Relaxed structures: Au2Si

In Au2Si, every Si atom was replaced by Ga, Ge, Sn or Pb. Each began in the structure of Au2Si, and the atoms and the lattice relaxed within its symmetry.

Au2Si (Fm-3m), relaxed in r2SCAN (VASP):
{"group": "Fm-3m", "cell": {"a": 5.984}, "sites": [["Au", "8c", 0.25, 0.25, 0.25], ["Si", "4a", 0, 0, 0]]}

Au2Si (Fm-3m), relaxed in PBEsol (GPAW):
{"group": "Fm-3m", "cell": {"a": 5.972}, "sites": [["Au", "8c", 0.25, 0.25, 0.25], ["Si", "4a", 0, 0, 0]]}

Au2Si (Fm-3m), relaxed in AM05 (VASP):
{"group": "Fm-3m", "cell": {"a": 5.937}, "sites": [["Au", "8c", 0.25, 0.25, 0.25], ["Si", "4a", 0, 0, 0]]}

Au2Si (Fm-3m), relaxed in OFR2 (VASP):
{"group": "Fm-3m", "cell": {"a": 5.957}, "sites": [["Au", "8c", 0.25, 0.25, 0.25], ["Si", "4a", 0, 0, 0]]}

Au2Si (Fm-3m), relaxed in SCAN (VASP):
{"group": "Fm-3m", "cell": {"a": 5.911}, "sites": [["Au", "8c", 0.25, 0.25, 0.25], ["Si", "4a", 0, 0, 0]]}

Au2Si (Fm-3m), relaxed in HSE06 (VASP):
{"group": "Fm-3m", "cell": {"a": 5.991}, "sites": [["Au", "8c", 0.25, 0.25, 0.25], ["Si", "4a", 0, 0, 0]]}

Au2Si (Fm-3m), relaxed in BLYP (SIESTA):
{"group": "Fm-3m", "cell": {"a": 6.226}, "sites": [["Au", "8c", 0.25, 0.25, 0.25], ["Si", "4a", 0, 0, 0]]}

Au2Ga (Fm-3m), relaxed in PBEsol (GPAW):
{"group": "Fm-3m", "cell": {"a": 6.068}, "sites": [["Au", "8c", 0.25, 0.25, 0.25], ["Ga", "4a", 0, 0, 0]]}

Au2Ga (Fm-3m), relaxed in AM05 (VASP):
{"group": "Fm-3m", "cell": {"a": 6.037}, "sites": [["Au", "8c", 0.25, 0.25, 0.25], ["Ga", "4a", 0, 0, 0]]}

Au2Ga (Fm-3m), relaxed in OFR2 (VASP):
{"group": "Fm-3m", "cell": {"a": 6.044}, "sites": [["Au", "8c", 0.25, 0.25, 0.25], ["Ga", "4a", 0, 0, 0]]}

Au2Ga (Fm-3m), relaxed in SCAN (VASP):
{"group": "Fm-3m", "cell": {"a": 6.026}, "sites": [["Au", "8c", 0.25, 0.25, 0.25], ["Ga", "4a", 0, 0, 0]]}

Au2Ga (Fm-3m), relaxed in HSE06 (VASP):
{"group": "Fm-3m", "cell": {"a": 6.106}, "sites": [["Au", "8c", 0.25, 0.25, 0.25], ["Ga", "4a", 0, 0, 0]]}

Au2Ga (Fm-3m), relaxed in BLYP (SIESTA):
{"group": "Fm-3m", "cell": {"a": 6.326}, "sites": [["Au", "8c", 0.25, 0.25, 0.25], ["Ga", "4a", 0, 0, 0]]}

Au2Ge (Fm-3m), relaxed in r2SCAN (VASP) (doubtful):
{"group": "Fm-3m", "cell": {"a": 6.143}, "sites": [["Au", "8c", 0.25, 0.25, 0.25], ["Ge", "4a", 0, 0, 0]]}

Au2Ge (Fm-3m), relaxed in PBEsol (GPAW):
{"group": "Fm-3m", "cell": {"a": 6.116}, "sites": [["Au", "8c", 0.25, 0.25, 0.25], ["Ge", "4a", 0, 0, 0]]}

Au2Ge (Fm-3m), relaxed in AM05 (VASP):
{"group": "Fm-3m", "cell": {"a": 6.093}, "sites": [["Au", "8c", 0.25, 0.25, 0.25], ["Ge", "4a", 0, 0, 0]]}

Au2Ge (Fm-3m), relaxed in OFR2 (VASP):
{"group": "Fm-3m", "cell": {"a": 6.106}, "sites": [["Au", "8c", 0.25, 0.25, 0.25], ["Ge", "4a", 0, 0, 0]]}

Au2Ge (Fm-3m), relaxed in SCAN (VASP):
{"group": "Fm-3m", "cell": {"a": 6.072}, "sites": [["Au", "8c", 0.25, 0.25, 0.25], ["Ge", "4a", 0, 0, 0]]}

Au2Ge (Fm-3m), relaxed in HSE06 (VASP):
{"group": "Fm-3m", "cell": {"a": 6.163}, "sites": [["Au", "8c", 0.25, 0.25, 0.25], ["Ge", "4a", 0, 0, 0]]}

Au2Ge (Fm-3m), relaxed in BLYP (SIESTA):
{"group": "Fm-3m", "cell": {"a": 6.428}, "sites": [["Au", "8c", 0.25, 0.25, 0.25], ["Ge", "4a", 0, 0, 0]]}

Au2Sn (Fm-3m), relaxed in r2SCAN (VASP) (doubtful):
{"group": "Fm-3m", "cell": {"a": 6.438}, "sites": [["Au", "8c", 0.25, 0.25, 0.25], ["Sn", "4a", 0, 0, 0]]}

Au2Sn (Fm-3m), relaxed in PBEsol (GPAW):
{"group": "Fm-3m", "cell": {"a": 6.39}, "sites": [["Au", "8c", 0.25, 0.25, 0.25], ["Sn", "4a", 0, 0, 0]]}

Au2Sn (Fm-3m), relaxed in AM05 (VASP):
{"group": "Fm-3m", "cell": {"a": 6.384}, "sites": [["Au", "8c", 0.25, 0.25, 0.25], ["Sn", "4a", 0, 0, 0]]}

Au2Sn (Fm-3m), relaxed in OFR2 (VASP):
{"group": "Fm-3m", "cell": {"a": 6.393}, "sites": [["Au", "8c", 0.25, 0.25, 0.25], ["Sn", "4a", 0, 0, 0]]}

Au2Sn (Fm-3m), relaxed in SCAN (VASP):
{"group": "Fm-3m", "cell": {"a": 6.376}, "sites": [["Au", "8c", 0.25, 0.25, 0.25], ["Sn", "4a", 0, 0, 0]]}

Au2Sn (Fm-3m), relaxed in HSE06 (VASP):
{"group": "Fm-3m", "cell": {"a": 6.446}, "sites": [["Au", "8c", 0.25, 0.25, 0.25], ["Sn", "4a", 0, 0, 0]]}

Au2Sn (Fm-3m), relaxed in BLYP (SIESTA):
{"group": "Fm-3m", "cell": {"a": 6.705}, "sites": [["Au", "8c", 0.25, 0.25, 0.25], ["Sn", "4a", 0, 0, 0]]}

Au2Pb (Fm-3m), unstable to distortion according to a learned potential, relaxed in r2SCAN (VASP) (doubtful):
{"group": "Fm-3m", "cell": {"a": 6.673}, "sites": [["Au", "8c", 0.25, 0.25, 0.25], ["Pb", "4a", 0, 0, 0]]}

Au2Pb (Fm-3m), unstable to distortion according to a learned potential, relaxed in PBEsol (GPAW):
{"group": "Fm-3m", "cell": {"a": 6.587}, "sites": [["Au", "8c", 0.25, 0.25, 0.25], ["Pb", "4a", 0, 0, 0]]}

Au2Pb (Fm-3m), unstable to distortion according to a learned potential, relaxed in AM05 (VASP):
{"group": "Fm-3m", "cell": {"a": 6.599}, "sites": [["Au", "8c", 0.25, 0.25, 0.25], ["Pb", "4a", 0, 0, 0]]}

Au2Pb (Fm-3m), unstable to distortion according to a learned potential, relaxed in OFR2 (VASP):
{"group": "Fm-3m", "cell": {"a": 6.606}, "sites": [["Au", "8c", 0.25, 0.25, 0.25], ["Pb", "4a", 0, 0, 0]]}

Au2Pb (Fm-3m), unstable to distortion according to a learned potential, relaxed in SCAN (VASP):
{"group": "Fm-3m", "cell": {"a": 6.611}, "sites": [["Au", "8c", 0.25, 0.25, 0.25], ["Pb", "4a", 0, 0, 0]]}

Au2Pb (Fm-3m), unstable to distortion according to a learned potential, relaxed in HSE06 (VASP):
{"group": "Fm-3m", "cell": {"a": 6.658}, "sites": [["Au", "8c", 0.25, 0.25, 0.25], ["Pb", "4a", 0, 0, 0]]}

Au2Pb (Fm-3m), unstable to distortion according to a learned potential, relaxed in BLYP (SIESTA):
{"group": "Fm-3m", "cell": {"a": 7.004}, "sites": [["Au", "8c", 0.25, 0.25, 0.25], ["Pb", "4a", 0, 0, 0]]}

Au2Ge (Fm-3m), held on the lattice of Au2Si, relaxed in r2SCAN (VASP):
{"group": "Fm-3m", "cell": {"a": 5.984}, "sites": [["Au", "8c", 0.25, 0.25, 0.25], ["Ge", "4a", 0, 0, 0]]}

Au2Ge (Fm-3m), held on the lattice of Au2Si, relaxed in PBEsol (GPAW):
{"group": "Fm-3m", "cell": {"a": 5.972}, "sites": [["Au", "8c", 0.25, 0.25, 0.25], ["Ge", "4a", 0, 0, 0]]}

Au2Ge (Fm-3m), held on the lattice of Au2Si, relaxed in AM05 (VASP):
{"group": "Fm-3m", "cell": {"a": 5.937}, "sites": [["Au", "8c", 0.25, 0.25, 0.25], ["Ge", "4a", 0, 0, 0]]}

Au2Ge (Fm-3m), held on the lattice of Au2Si, relaxed in OFR2 (VASP):
{"group": "Fm-3m", "cell": {"a": 5.957}, "sites": [["Au", "8c", 0.25, 0.25, 0.25], ["Ge", "4a", 0, 0, 0]]}

Au2Ge (Fm-3m), held on the lattice of Au2Si, relaxed in SCAN (VASP):
{"group": "Fm-3m", "cell": {"a": 5.911}, "sites": [["Au", "8c", 0.25, 0.25, 0.25], ["Ge", "4a", 0, 0, 0]]}

Au2Ge (Fm-3m), held on the lattice of Au2Si, relaxed in HSE06 (VASP):
{"group": "Fm-3m", "cell": {"a": 5.991}, "sites": [["Au", "8c", 0.25, 0.25, 0.25], ["Ge", "4a", 0, 0, 0]]}

Au2Ge (Fm-3m), held on the lattice of Au2Si, relaxed in BLYP (SIESTA):
{"group": "Fm-3m", "cell": {"a": 6.226}, "sites": [["Au", "8c", 0.25, 0.25, 0.25], ["Ge", "4a", 0, 0, 0]]}
